Relaxed crystal structures

Rb2KMnF6 (I4/mmm), relaxed in r2SCAN+U:
{"group": "I4/mmm", "cell": {"a": 6.163, "c": 9.17}, "sites": [["Rb", "4d", 0, 0.5, 0.25], ["K", "2a", 0, 0, 0], ["Mn", "2b", 0, 0, 0.5], ["F", "4e", 0, 0, 0.2724], ["F", "8h", 0.2859, 0.2859, 0]]}

PbMnF6 (R-3m), relaxed in r2SCAN+U:
{"group": "R-3m", "cell": {"a": 10.235, "c": 6.293}, "sites": [["Mn", "3a", 0, 0, 0], ["Pb", "3b", 0, 0, 0.5], ["F", "18h", 0.0814, -0.0814, 0.8244]]}

PbMnF6 (R-3m), relaxed in r2SCAN+U:
{"group": "R-3m", "cell": {"a": 7.174, "c": 6.847}, "sites": [["Mn", "3a", 0, 0, 0], ["Pb", "3b", 0, 0, 0.5], ["F", "18h", 0.1162, -0.1162, 0.1594]]}

Rb2AgMnF6 (I4/mmm), relaxed in r2SCAN+U:
{"group": "I4/mmm", "cell": {"a": 6.084, "c": 8.746}, "sites": [["Rb", "4d", 0, 0.5, 0.25], ["Ag", "2a", 0, 0, 0], ["Mn", "2b", 0, 0, 0.5], ["F", "4e", 0, 0, 0.2605], ["F", "8h", 0.2815, 0.2815, 0]]}

Rb2HgMnF6 (Fm-3m), relaxed in r2SCAN+U:
{"group": "Fm-3m", "cell": {"a": 8.763}, "sites": [["Rb", "8c", 0.25, 0.25, 0.25], ["Mn", "4a", 0, 0, 0], ["Hg", "4b", 0.5, 0.5, 0.5], ["F", "24e", 0.2378, 0, 0]]}

MnTeO2F4 (P-1), relaxed in r2SCAN+U:
{"group": "P-1", "cell": {"a": 5.496, "b": 5.532, "c": 5.729, "alpha": 54.39, "beta": 54.36, "gamma": 58.65}, "sites": [["Te", "1a", 0, 0, 0], ["Mn", "1h", 0.5, 0.5, 0.5], ["O", "2i", 0.3519, 0.1182, 0.7663], ["F", "2i", 0.771, 0.3603, 0.1017], ["F", "2i", 0.1009, 0.7662, 0.3642]]}

MnSbOF5 (P1), relaxed in r2SCAN+U:
{"group": "P1", "cell": {"a": 5.607, "b": 5.576, "c": 5.659, "alpha": 54.89, "beta": 55.38, "gamma": 57.1}, "sites": [["Sb", "1a", 0, 0, 0], ["Mn", "1a", 0.4657, 0.4792, 0.5251], ["O", "1a", 0.3525, 0.0979, 0.7795], ["F", "1a", 0.6425, 0.8666, 0.2459], ["F", "1a", 0.7297, 0.3503, 0.127], ["F", "1a", 0.1913, 0.6344, 0.9075], ["F", "1a", 0.072, 0.7504, 0.3878], ["F", "1a", 0.8555, 0.2308, 0.6606]]}
